Relaxed structures from a DFT study of Zn(iPr-amd)(C2H5) adsorbed on Co(0001)

They can include metastable forms and reference structures, such as a clean host or a free molecule. Learned potentials proposed many of the starting structures, and made any amorphous part.

A slab (C10Co100H22N2Zn, net moment 164 μB), relaxed in rev-vdW-DF2 with the first 50 atoms held:
135
Lattice="12.3913 0 0 -6.1956 10.7311 0 0 0 25" pbc="T T F"
Co 0 1.431 6
Co 2.478 1.431 6
Co 4.956 1.431 6
Co 7.435 1.431 6
Co 9.913 1.431 6
Co -1.239 3.577 6
Co 1.239 3.577 6
Co 3.717 3.577 6
Co 6.196 3.577 6
Co 8.674 3.577 6
Co -2.478 5.723 6
Co 0 5.723 6
Co 2.478 5.723 6
Co 4.957 5.723 6
Co 7.435 5.723 6
Co -3.717 7.87 6
Co -1.239 7.87 6
Co 1.239 7.87 6
Co 3.717 7.87 6
Co 6.196 7.87 6
Co -4.957 10.016 6
Co -2.478 10.016 6
Co 0 10.016 6
Co 2.478 10.016 6
Co 4.957 10.016 6
Co 1.239 0.715 8.001
Co 3.717 0.715 8.001
Co 6.196 0.715 8.001
Co 8.674 0.715 8.001
Co 11.152 0.715 8.001
Co 0 2.862 8.001
Co 2.478 2.862 8.001
Co 4.957 2.862 8.001
Co 7.435 2.862 8.001
Co 9.913 2.862 8.001
Co -1.239 5.008 8.001
Co 1.239 5.008 8.001
Co 3.717 5.008 8.001
Co 6.196 5.008 8.001
Co 8.674 5.008 8.001
Co -2.478 7.154 8.001
Co 0 7.154 8.001
Co 2.478 7.154 8.001
Co 4.957 7.154 8.001
Co 7.435 7.154 8.001
Co -3.717 9.3 8.001
Co -1.239 9.3 8.001
Co 1.239 9.3 8.001
Co 3.717 9.3 8.001
Co 6.196 9.3 8.001
Co 0 1.442 10.046
Co 4.953 1.434 10.044
Co 7.433 1.432 10.041
Co 9.914 1.422 10.019
Co 6.188 3.576 10.043
Co 8.667 3.583 10.026
Co -0.021 5.716 10.044
Co 2.478 5.72 10.021
Co 4.964 5.719 10.041
Co 7.444 5.719 10.048
Co -3.715 7.859 10.042
Co -1.252 7.879 10.029
Co 1.242 7.876 10.026
Co 3.727 7.872 10.035
Co 6.201 7.862 10.043
Co -4.955 10.01 10.03
Co -2.483 10.024 10.036
Co 0 10.021 10.042
Co 2.48 10.016 10.043
Co 4.961 10.013 10.037
Co 2.469 1.451 10.065
Co -1.223 3.59 10.094
Co 1.233 3.582 10.088
Co 3.698 3.571 10.057
Co -2.456 5.707 10.082
Co 9.883 2.836 11.933
Co 0.009 7.204 11.937
Co 1.238 0.652 11.961
Co 3.715 0.725 11.978
Co 6.192 0.726 11.985
Co 8.665 0.715 11.982
Co 11.127 0.707 11.963
Co 4.936 2.867 11.984
Co 7.426 2.865 11.98
Co 3.73 5.025 11.961
Co 6.2 5.002 11.989
Co 8.694 4.983 11.995
Co 1.247 5.096 11.999
Co 7.438 7.139 11.984
Co -2.472 7.158 11.985
Co 2.488 7.182 11.954
Co 4.959 7.153 11.984
Co -3.71 9.287 11.968
Co -1.241 9.322 11.973
Co 1.238 9.314 11.986
Co 3.717 9.3 11.984
Co 6.187 9.276 11.97
Co -0.001 2.788 12.088
Co 2.434 2.881 12.106
Co -1.188 5.024 12.18
N 1.185 3.154 13.676
C 1.032 4.58 13.922
H -2.073 7.294 14.027
H 1.162 0.328 14.116
N -0.328 4.995 14.126
Zn -1.7 3.428 14.156
H 3.114 4.965 14.331
H -0.397 1.064 14.616
H 3.314 1.461 14.58
C 2.132 5.235 14.749
H 2.06 6.331 14.735
H 8.212 1.498 14.791
C 0.671 0.987 14.867
C 1.361 2.338 14.938
H -2.767 5.905 14.935
H 0.14 6.905 14.94
C -1.986 6.682 14.95
H 9.659 0.521 15.066
C -0.591 6.091 15.107
C 2.83 2.123 15.32
H 3.409 3.052 15.362
C 9.04 1.324 15.499
C 9.841 2.598 15.748
H 0.865 2.925 15.736
H 0.767 0.462 15.832
H 2.124 4.902 15.802
H -2.198 7.367 15.785
H 9.196 3.386 16.175
H 2.888 1.633 16.305
H 8.596 0.928 16.429
H 10.655 2.421 16.472
C -0.472 5.576 16.553
H 0.458 5.031 16.747
H -1.313 4.906 16.784
H -0.512 6.428 17.248

A slab (C10Co100H22N2Zn, net moment 164.8 μB), relaxed in rev-vdW-DF2 with the first 50 atoms held:
135
Lattice="12.3913 0 0 -6.1956 10.7311 0 0 0 25" pbc="T T F"
Co 0 1.431 6
Co 2.478 1.431 6
Co 4.956 1.431 6
Co 7.435 1.431 6
Co 9.913 1.431 6
Co -1.239 3.577 6
Co 1.239 3.577 6
Co 3.717 3.577 6
Co 6.196 3.577 6
Co 8.674 3.577 6
Co -2.478 5.723 6
Co 0 5.723 6
Co 2.478 5.723 6
Co 4.957 5.723 6
Co 7.435 5.723 6
Co -3.717 7.87 6
Co -1.239 7.87 6
Co 1.239 7.87 6
Co 3.717 7.87 6
Co 6.196 7.87 6
Co -4.957 10.016 6
Co -2.478 10.016 6
Co 0 10.016 6
Co 2.478 10.016 6
Co 4.957 10.016 6
Co 1.239 0.715 8.001
Co 3.717 0.715 8.001
Co 6.196 0.715 8.001
Co 8.674 0.715 8.001
Co 11.152 0.715 8.001
Co 0 2.862 8.001
Co 2.478 2.862 8.001
Co 4.957 2.862 8.001
Co 7.435 2.862 8.001
Co 9.913 2.862 8.001
Co -1.239 5.008 8.001
Co 1.239 5.008 8.001
Co 3.717 5.008 8.001
Co 6.196 5.008 8.001
Co 8.674 5.008 8.001
Co -2.478 7.154 8.001
Co 0 7.154 8.001
Co 2.478 7.154 8.001
Co 4.957 7.154 8.001
Co 7.435 7.154 8.001
Co -3.717 9.3 8.001
Co -1.239 9.3 8.001
Co 1.239 9.3 8.001
Co 3.717 9.3 8.001
Co 6.196 9.3 8.001
Co -0.007 1.43 10.021
Co 4.956 1.428 10.045
Co 7.431 1.432 10.047
Co 9.905 1.431 10.041
Co -1.242 3.58 10.041
Co 6.192 3.579 10.04
Co 8.669 3.58 10.044
Co -2.478 5.727 10.045
Co 4.961 5.726 10.028
Co 7.439 5.727 10.046
Co -1.24 7.868 10.041
Co 1.235 7.872 10.04
Co 3.717 7.867 10.036
Co 6.2 7.871 10.043
Co -4.952 10.014 10.034
Co -2.481 10.018 10.043
Co -0.002 10.016 10.044
Co 2.475 10.015 10.045
Co 4.954 10.01 10.037
Co 2.481 1.454 10.067
Co 1.249 3.58 10.094
Co 3.702 3.566 10.062
Co 0.014 5.713 10.054
Co 2.459 5.717 10.054
Co -3.716 7.874 10.052
Co 1.215 0.71 11.947
Co 3.764 5.04 11.935
Co 3.713 0.722 12
Co 6.192 0.712 11.986
Co 8.666 0.714 11.992
Co 11.135 0.701 11.967
Co -0.049 2.821 11.97
Co 4.971 2.854 11.976
Co 7.432 2.863 11.991
Co 9.893 2.858 11.982
Co -1.252 5.008 11.975
Co 6.214 5.011 11.978
Co 8.675 5.01 11.991
Co 0.002 7.146 11.977
Co -2.476 7.158 11.989
Co 2.471 7.174 11.966
Co 4.968 7.176 11.975
Co 7.438 7.159 11.992
Co -3.724 9.314 11.996
Co -1.24 9.298 11.979
Co 1.232 9.303 11.987
Co 3.713 9.299 11.982
Co 6.198 9.307 11.979
Co 1.247 4.986 12.106
Co 2.476 2.888 12.159
N 1.906 4.044 13.783
H 3.76 5.056 13.839
Zn 2.426 1.101 14.16
H 11.434 0.235 14.427
C 0.865 3.547 14.618
C 2.978 4.745 14.586
H 1.989 6.695 14.593
H -2.78 8.853 14.683
H -0.001 5.518 14.768
N 0.844 2.276 14.891
H -1.167 4.191 14.909
H 4.135 2.95 15.012
H 4.654 0.308 15.121
C -0.149 4.516 15.182
C 2.552 6.04 15.278
C 11.892 0.281 15.429
H -5.797 10.373 15.418
C 3.62 0.153 15.47
C 3.7 3.808 15.548
H 3.457 6.582 15.591
C -2.869 9.397 15.641
C -0.156 1.714 15.818
H -1.08 2.314 15.772
H 4.524 4.35 16.036
H -3.887 9.208 16.021
H 4.98 10.586 16.147
H 1.945 5.854 16.176
H 3.028 3.432 16.335
H -0.099 4.557 16.282
H -2.166 8.917 16.345
H 3.511 0.698 16.424
C 0.41 1.77 17.243
H 1.32 1.155 17.314
H 0.665 2.796 17.543
H -0.329 1.377 17.956

A slab (C10Co100H22N2Zn, net moment 163.9 μB), relaxed in rev-vdW-DF2 with the first 50 atoms held:
135
Lattice="12.3913 0 0 -6.1956 10.7311 0 0 0 25" pbc="T T F"
Co 0 1.431 6
Co 2.478 1.431 6
Co 4.956 1.431 6
Co 7.435 1.431 6
Co 9.913 1.431 6
Co -1.239 3.577 6
Co 1.239 3.577 6
Co 3.717 3.577 6
Co 6.196 3.577 6
Co 8.674 3.577 6
Co -2.478 5.723 6
Co 0 5.723 6
Co 2.478 5.723 6
Co 4.957 5.723 6
Co 7.435 5.723 6
Co -3.717 7.87 6
Co -1.239 7.87 6
Co 1.239 7.87 6
Co 3.717 7.87 6
Co 6.196 7.87 6
Co -4.957 10.016 6
Co -2.478 10.016 6
Co 0 10.016 6
Co 2.478 10.016 6
Co 4.957 10.016 6
Co 1.239 0.715 8.001
Co 3.717 0.715 8.001
Co 6.196 0.715 8.001
Co 8.674 0.715 8.001
Co 11.152 0.715 8.001
Co 0 2.862 8.001
Co 2.478 2.862 8.001
Co 4.957 2.862 8.001
Co 7.435 2.862 8.001
Co 9.913 2.862 8.001
Co -1.239 5.008 8.001
Co 1.239 5.008 8.001
Co 3.717 5.008 8.001
Co 6.196 5.008 8.001
Co 8.674 5.008 8.001
Co -2.478 7.154 8.001
Co 0 7.154 8.001
Co 2.478 7.154 8.001
Co 4.957 7.154 8.001
Co 7.435 7.154 8.001
Co -3.717 9.3 8.001
Co -1.239 9.3 8.001
Co 1.239 9.3 8.001
Co 3.717 9.3 8.001
Co 6.196 9.3 8.001
Co 0.003 1.444 10.031
Co 2.479 1.426 10.032
Co 4.96 1.43 10.038
Co 7.438 1.432 10.047
Co 3.719 3.58 10.034
Co 6.203 3.579 10.036
Co -2.486 5.726 10.007
Co 4.944 5.726 10.044
Co 7.421 5.726 10.035
Co -3.73 7.874 10.038
Co -1.243 7.871 10.029
Co 1.241 7.875 10.039
Co 3.709 7.865 10.048
Co 6.187 7.868 10.046
Co -4.963 10.015 10.038
Co -2.48 10.012 10.039
Co 0.001 10.016 10.043
Co 2.48 10.023 10.043
Co 4.95 10.006 10.018
Co 9.911 1.456 10.064
Co -1.239 3.561 10.098
Co 1.233 3.585 10.08
Co 8.698 3.569 10.065
Co 0.001 5.71 10.056
Co 2.455 5.716 10.06
Co 11.163 0.691 11.925
Co 8.642 5.044 11.945
Co 1.242 0.7 11.965
Co 3.734 0.698 11.97
Co 6.202 0.711 11.98
Co 8.694 0.725 11.99
Co 2.538 2.831 11.966
Co 4.974 2.86 11.968
Co 7.435 2.864 11.982
Co 3.702 5.01 11.978
Co 6.179 5.014 11.978
Co -1.288 5.056 11.984
Co 2.463 7.142 11.988
Co -2.492 7.178 11.953
Co 0.005 7.179 11.958
Co 4.942 7.154 11.991
Co 7.421 7.164 11.987
Co -3.721 9.303 11.986
Co -1.236 9.302 11.981
Co 1.247 9.311 11.986
Co 3.715 9.3 11.983
Co 6.188 9.299 11.978
Co 0.068 2.837 12.084
Co 1.185 4.978 12.118
Co 9.914 2.924 12.187
N 0.293 4.048 13.68
C -1.038 4.596 13.919
H 2.764 2.689 14.118
H 7.494 3.17 14.059
N -2.043 3.59 14.139
Zn 11.065 1.667 14.157
H -0.384 6.607 14.345
H 1.381 1.664 14.633
H 2.789 5.126 14.598
C -1.097 5.873 14.749
H -2.092 6.336 14.716
H 8.388 1.874 14.925
C 1.954 2.57 14.875
C 1.091 3.818 14.945
H 3.75 9.556 14.863
C 8.082 2.932 14.971
H 8.909 4.902 14.993
C 9.273 3.867 15.136
H 6.093 10.467 15.235
C 1.973 5.011 15.333
H 1.427 5.959 15.373
C 11.401 0.302 15.56
H 0.336 3.656 15.74
H 2.468 2.412 15.837
H 7.389 3.052 15.818
H -0.831 5.705 15.808
C 4.023 10.093 15.788
H 3.121 10.627 16.128
H 2.426 4.829 16.321
H 11.672 0.839 16.486
H 4.254 9.327 16.549
C 9.798 3.694 16.573
H 9.993 2.63 16.775
H -1.669 4.25 16.767
H 9.039 4.045 17.287

A slab (C10Co100H22N2Zn, net moment 164.9 μB), relaxed in rev-vdW-DF2 with the first 50 atoms held:
135
Lattice="12.3913 0 0 -6.1956 10.7311 0 0 0 25" pbc="T T F"
Co 0 1.431 6
Co 2.478 1.431 6
Co 4.956 1.431 6
Co 7.435 1.431 6
Co 9.913 1.431 6
Co -1.239 3.577 6
Co 1.239 3.577 6
Co 3.717 3.577 6
Co 6.196 3.577 6
Co 8.674 3.577 6
Co -2.478 5.723 6
Co 0 5.723 6
Co 2.478 5.723 6
Co 4.957 5.723 6
Co 7.435 5.723 6
Co -3.717 7.87 6
Co -1.239 7.87 6
Co 1.239 7.87 6
Co 3.717 7.87 6
Co 6.196 7.87 6
Co -4.957 10.016 6
Co -2.478 10.016 6
Co 0 10.016 6
Co 2.478 10.016 6
Co 4.957 10.016 6
Co 1.239 0.715 8.001
Co 3.717 0.715 8.001
Co 6.196 0.715 8.001
Co 8.674 0.715 8.001
Co 11.152 0.715 8.001
Co 0 2.862 8.001
Co 2.478 2.862 8.001
Co 4.957 2.862 8.001
Co 7.435 2.862 8.001
Co 9.913 2.862 8.001
Co -1.239 5.008 8.001
Co 1.239 5.008 8.001
Co 3.717 5.008 8.001
Co 6.196 5.008 8.001
Co 8.674 5.008 8.001
Co -2.478 7.154 8.001
Co 0 7.154 8.001
Co 2.478 7.154 8.001
Co 4.957 7.154 8.001
Co 7.435 7.154 8.001
Co -3.717 9.3 8.001
Co -1.239 9.3 8.001
Co 1.239 9.3 8.001
Co 3.717 9.3 8.001
Co 6.196 9.3 8.001
Co -0.004 1.434 10.042
Co 2.476 1.431 10.043
Co 4.955 1.43 10.048
Co 7.434 1.427 10.045
Co 9.916 1.432 10.045
Co 1.238 3.575 10.04
Co 3.714 3.576 10.046
Co 6.19 3.572 10.041
Co 8.673 3.575 10.04
Co 2.474 5.726 10.037
Co 4.949 5.725 10.037
Co 7.427 5.721 10.021
Co 1.242 7.874 10.03
Co 3.719 7.874 10.043
Co 6.194 7.876 10.034
Co -4.958 10.016 10.041
Co -2.481 10.019 10.043
Co -0.001 10.014 10.041
Co 2.483 10.019 10.046
Co -1.243 3.597 10.055
Co -2.473 5.735 10.093
Co -0.018 5.713 10.056
Co -3.698 7.862 10.066
Co -1.259 7.864 10.063
Co 4.96 10.018 10.053
Co 0.047 7.184 11.938
Co 1.234 0.721 11.979
Co 3.712 0.718 11.984
Co 6.193 0.716 11.992
Co 8.674 0.719 11.991
Co 11.154 0.72 11.99
Co 7.419 2.85 11.983
Co -0.009 2.872 11.977
Co 2.475 2.858 11.987
Co 4.95 2.86 11.994
Co 9.903 2.855 11.975
Co 1.249 4.996 11.965
Co 3.712 5.009 11.983
Co 6.173 5.003 11.966
Co 8.612 4.988 11.965
Co 7.417 7.138 11.951
Co 2.499 7.158 11.975
Co 4.962 7.155 11.98
Co -3.714 9.294 11.991
Co -1.24 9.321 11.978
Co 1.249 9.319 11.98
Co 3.722 9.304 11.993
Co 6.204 9.292 11.994
Co -1.262 5.031 12.107
Co -2.461 7.144 12.165
N -1.759 6.069 13.79
H 0.056 7.143 13.86
Zn -4.011 8.014 14.18
H 5.895 5.922 14.472
H 0.553 4.777 14.592
C -2.722 5.423 14.618
C -0.612 6.625 14.601
H -1.522 3.634 14.668
H 9.13 3.356 14.882
N 8.583 6.072 14.926
H -3.566 10.398 14.942
H -1.579 8.525 15.049
H -5.294 10.051 14.973
C 9.961 4.034 15.132
C 0.272 5.585 15.288
C -4.311 9.665 15.293
C 6.197 6.086 15.52
H 7.502 4.386 15.591
H 1.199 6.075 15.623
C -1.052 7.713 15.575
H 6.204 7.173 15.709
C 7.561 5.468 15.806
H -0.167 8.149 16.062
H -2.317 4.024 16.228
H -0.213 5.144 16.171
H 5.432 5.632 16.167
H -1.709 7.313 16.362
C -4.251 9.503 16.811
H -3.292 9.078 17.149
H -5.054 8.851 17.188
C 7.948 5.67 17.276
H -4.366 10.476 17.322
H 8.921 5.222 17.518
H 7.997 6.742 17.512
H 7.191 5.209 17.926
